Relaxed structures: Fm-3m ScS(100) on Pnma CaMnO3(010)

2 cells of ScS(100) on 1 of CaMnO3(010), with [010] along [001]; the film is strained by +1.5% and +0.7% in the plane and −0.1% along its normal. The learned potential PET-MAD placed the film on the substrate, for up to three pairs of terminations. DFT then relaxed up to 6 Å on each side of the interface, with the rest of the substrate held and the rest of the film rigid, and the same atoms of each slab alone.

The strained slab of Fm-3m ScS(100) alone (10 S and 10 Sc atoms), relaxed in r2SCAN+rVV10:
20
Lattice="5.2433 0 0 0 5.2808 0 0 0 24" pbc="T T F"
S 1.536 0.462 6.672
S 4.157 3.102 6.672
Sc 4.157 0.462 7.007
Sc 1.536 3.102 7.007
Sc 1.538 0.463 9.36
Sc 4.159 3.101 9.36
S 4.16 0.461 9.469
S 1.537 3.103 9.468
S 1.54 0.465 12.004
Sc 4.162 0.465 12.004
Sc 1.54 3.105 12.004
S 4.162 3.105 12.004
S 4.16 0.46 14.54
S 1.539 3.101 14.54
Sc 1.541 0.462 14.615
Sc 4.162 3.102 14.615
Sc 4.16 0.463 16.998
Sc 1.538 3.103 16.998
S 1.539 0.463 17.291
S 4.16 3.103 17.291

The interface (12 Ca, 12 Mn, 36 O, 10 S and 10 Sc atoms), relaxed in r2SCAN+rVV10:
80
Lattice="5.2433 0 0 0 5.2808 0 0 0 48" pbc="T T F"
O 0.865 1.437 7.159
O 1.759 4.077 7.159
Mn 2.286 2.449 7.661
Mn 0.339 5.09 7.661
O 3.571 1.337 7.79
O 4.296 3.978 7.792
Ca 5.009 2.422 9.348
Ca 2.858 5.061 9.348
O 0.52 0.163 9.467
O 2.102 2.802 9.466
O 3.749 1.175 10.994
O 4.117 3.815 10.993
Mn 0.047 0.015 11.317
Mn 2.575 2.656 11.317
O 1.127 1.508 11.638
O 1.495 4.148 11.637
Ca 2.583 0.209 13.171
O 2.974 2.588 13.171
Ca 0.039 2.849 13.171
O 4.891 5.229 13.171
O 1.099 1.53 14.761
O 1.523 4.17 14.761
Mn 0 0 15.023
Mn 2.622 2.64 15.023
O 3.72 1.11 15.285
O 4.145 3.751 15.285
O 0.352 0.052 16.876
Ca 5.205 2.431 16.876
O 2.27 2.692 16.876
Ca 2.66 5.072 16.876
O 3.72 1.11 18.466
O 4.145 3.751 18.466
Mn 0 0 18.728
Mn 2.622 2.64 18.728
O 1.099 1.53 18.99
O 1.523 4.17 18.99
Ca 2.583 0.209 20.58
O 2.974 2.588 20.58
Ca 0.039 2.849 20.58
O 4.891 5.229 20.58
O 1.099 1.53 22.171
O 1.523 4.17 22.171
Mn 0 0 22.433
Mn 2.622 2.64 22.433
O 3.72 1.11 22.695
O 4.145 3.751 22.695
Ca 5.198 2.447 24.249
Ca 2.667 5.087 24.249
O 0.341 0.042 24.257
O 2.281 2.682 24.256
Mn 2.57 2.563 26.207
O 3.93 3.897 26.249
Mn 0.052 5.204 26.206
O 3.937 1.255 26.25
O 1.312 1.246 26.674
O 1.308 3.888 26.673
Ca 5.13 2.566 27.898
Ca 2.735 5.205 27.898
O 2.834 2.581 28.787
O 5.03 5.22 28.787
Sc 2.662 2.575 30.603
Sc 5.202 5.215 30.602
S 0.038 2.574 30.966
S 2.583 5.215 30.966
S 2.629 2.572 33.52
S 5.236 5.213 33.52
Sc 0.009 2.572 33.601
Sc 2.612 5.213 33.601
Sc 2.621 2.573 36.162
S 5.243 2.573 36.162
S 2.621 5.213 36.162
Sc 5.243 5.213 36.162
S 2.62 2.568 38.698
S 5.241 5.208 38.698
Sc 0 2.569 38.772
Sc 2.622 5.21 38.772
Sc 2.619 2.571 41.155
Sc 5.241 5.211 41.155
S 5.241 2.57 41.449
S 2.62 5.211 41.449
